Relaxed structures from a DFT study of one Cs atom on free-standing monolayer h-BN with a four-atom hole (one N and its three neighbours) whose 6 rim atoms are replaced by O

They can include metastable forms and reference structures, such as a clean host or a free molecule. Learned potentials proposed many of the starting structures, and made any amorphous part.

A slab (B33CsN29O6, net moment 1 μB), relaxed in r2SCAN+rVV10:
69
Lattice="14.9964 0 0 -7.4982 12.9873 0 0 0 14" pbc="T T F"
N -0.001 4.367 6.033
B -1.256 5.071 6.033
B 1.253 5.071 6.034
N -1.253 6.502 5.994
N 1.251 6.502 5.995
B -2.503 7.214 6.012
B -0.001 7.22 5.98
B 2.5 7.214 6.014
N -2.494 8.652 5.993
N -0.001 8.658 5.965
N 2.492 8.652 5.995
B -3.735 9.365 6.032
B -1.247 9.377 5.979
B 1.245 9.377 5.981
B 3.733 9.365 6.034
N -3.717 10.803 6.031
N -1.242 10.82 5.993
N 1.24 10.82 5.994
N 3.714 10.803 6.033
B -2.481 11.538 6.031
B -0.001 11.547 6.012
B 2.478 11.538 6.034
N 7.497 0.003 6.052
B 3.721 0.671 6.147
B 6.244 0.722 6.083
B 8.75 0.722 6.084
B 11.273 0.671 6.148
N 6.232 2.162 6.118
N 8.762 2.162 6.118
B 2.441 2.888 6.148
B 4.962 2.866 6.131
B 7.497 2.884 6.124
B 10.032 2.866 6.131
B 12.552 2.888 6.147
B -0.001 2.95 6.134
N -2.492 4.328 6.08
N 2.49 4.328 6.08
N 4.988 4.317 6.119
N 7.497 4.329 6.131
N 10.006 4.317 6.118
B 3.746 5.047 6.085
B 11.248 5.047 6.084
B 6.245 5.051 6.124
B 8.748 5.051 6.124
N 3.75 6.492 6.054
N 6.253 6.508 6.119
N 8.741 6.508 6.118
N 11.244 6.492 6.052
B 4.999 7.218 6.085
B 9.994 7.218 6.083
B 7.497 7.256 6.131
N -4.997 8.666 6.079
N 4.994 8.666 6.081
B 6.217 9.428 6.149
B 8.777 9.428 6.148
B -4.945 11.512 6.134
B 4.942 11.512 6.135
N -2.506 12.981 6.079
N 2.503 12.981 6.08
N 3.682 2.126 6.153
N 11.312 2.126 6.153
O -1.196 2.262 6.202
O 1.194 2.262 6.203
N 7.497 8.734 6.154
O -6.138 10.821 6.203
O 6.135 10.821 6.204
O -4.943 12.891 6.203
O 4.94 12.891 6.204
Cs -0.001 0 8.035
